Relaxed surfaces of BaIr2Si2 (P21/c)

Miller indices refer to the conventional cell with roughly a = 8.1 Å, b = 6.5 Å, c = 7.7 Å, beta = 93.0°. A slab's termination, or an adsorbate's site, needn't be the most stable one. Unless it was free, the lattice is the bulk crystal's, which may come from another functional.

A (110) slab (8 Ba, 16 Ir and 16 Si atoms), relaxed in r2SCAN:
40
Lattice="7.725 0 0 -0.2536 10.3887 0 0 0 24.8544" pbc="T T F"
Ba 3.45 7.763 7.855
Ba 7.48 2.833 8.013
Si 6.57 6.017 8.291
Si 2.344 0.432 8.517
Ir 4.516 1.021 8.685
Ir 1.015 6.138 8.988
Si 5.917 10.037 9.333
Si 2.601 4.61 9.664
Ir 4.855 5.399 9.717
Ir 6.482 7.841 9.833
Si 4.582 3.043 9.901
Ir 2.26 2.301 9.98
Ir 0.451 10.208 9.982
Si 1.066 8.012 10.336
Ir 6.202 1.57 10.868
Ir 2.645 6.589 11.256
Si 4.933 7.085 11.36
Si 0.756 1.577 11.641
Ba 7.435 4.737 11.654
Ba 3.466 10.135 11.834
Ba 3.499 3.612 13.021
Si 6.462 1.782 13.214
Ba 7.254 9.011 13.2
Si 2.031 6.662 13.494
Ir 4.319 7.159 13.598
Ir 1.016 1.788 13.987
Si 5.899 5.735 14.518
Ir 4.957 1.057 14.875
Ir 6.513 3.539 14.873
Si 2.635 0.316 14.954
Ir 0.482 5.906 15.021
Ir 2.109 8.348 15.138
Si 4.363 9.138 15.191
Si 1.047 3.711 15.521
Ir 5.949 7.61 15.867
Ir 2.702 2.338 16.17
Si 4.874 2.927 16.337
Si 0.394 7.73 16.564
Ba 7.463 0.526 16.841
Ba 3.514 5.984 16.999

A (011) slab (12 Ba, 24 Ir and 24 Si atoms), relaxed in r2SCAN:
60
Lattice="7.9215 0 0 0.2473 10.2399 0 0 0 29.8531" pbc="T T F"
Ba 1.736 7.163 7.863
Ba 5.959 2.033 7.964
Si 4.55 9.349 8.259
Ir 6.839 9.004 8.363
Si 0.5 4.172 8.885
Ir 2.778 4.001 9.008
Si 4.405 5.472 9.491
Si 0.602 10.004 9.552
Ir 0.886 2.02 9.843
Ir 6.722 5.475 9.752
Ir 3.008 9.982 9.847
Ir 4.836 7.699 9.925
Si 3.25 1.993 10.062
Si 7.277 7.688 10.2
Si 7.179 3.37 10.929
Ir 4.792 3.509 10.94
Si 3.379 8.425 11.565
Ir 1.013 8.609 11.571
Ba 5.801 0.292 11.793
Ba 1.782 5.435 11.768
Ba 1.585 1.354 12.976
Ba 5.935 6.397 12.997
Ir 6.623 3.264 13.224
Si 4.269 3.421 13.212
Ir 2.9 8.338 13.827
Si 0.482 8.524 13.869
Si 0.374 4.118 14.67
Si 4.394 9.875 14.723
Ir 2.791 4.14 14.867
Ir 0.925 6.405 14.937
Ir 6.749 9.863 14.916
Ir 4.636 1.888 14.986
Si 3.28 6.393 15.13
Si 7.052 1.91 15.183
Si 7.192 7.744 15.984
Ir 4.775 7.93 16.026
Si 3.158 2.607 16.641
Ir 0.804 2.764 16.629
Ba 5.842 4.675 16.877
Ba 1.739 9.871 16.856
Ba 5.645 0.594 18.085
Ba 1.626 5.737 18.06
Ir 6.662 7.659 18.282
Si 4.295 7.843 18.288
Ir 2.635 2.52 18.913
Si 0.248 2.658 18.924
Si 0.397 8.58 19.653
Si 4.177 4.036 19.791
Ir 2.839 8.569 19.928
Ir 6.541 4.009 20.01
Ir 4.667 6.286 20.006
Ir 0.705 0.553 20.101
Si 7.072 6.264 20.302
Si 3.022 0.557 20.362
Ir 4.649 2.027 20.845
Si 6.927 1.857 20.968
Ir 0.835 7.265 21.49
Si 3.124 6.919 21.594
Ba 1.467 3.995 21.89
Ba 5.938 9.105 21.99
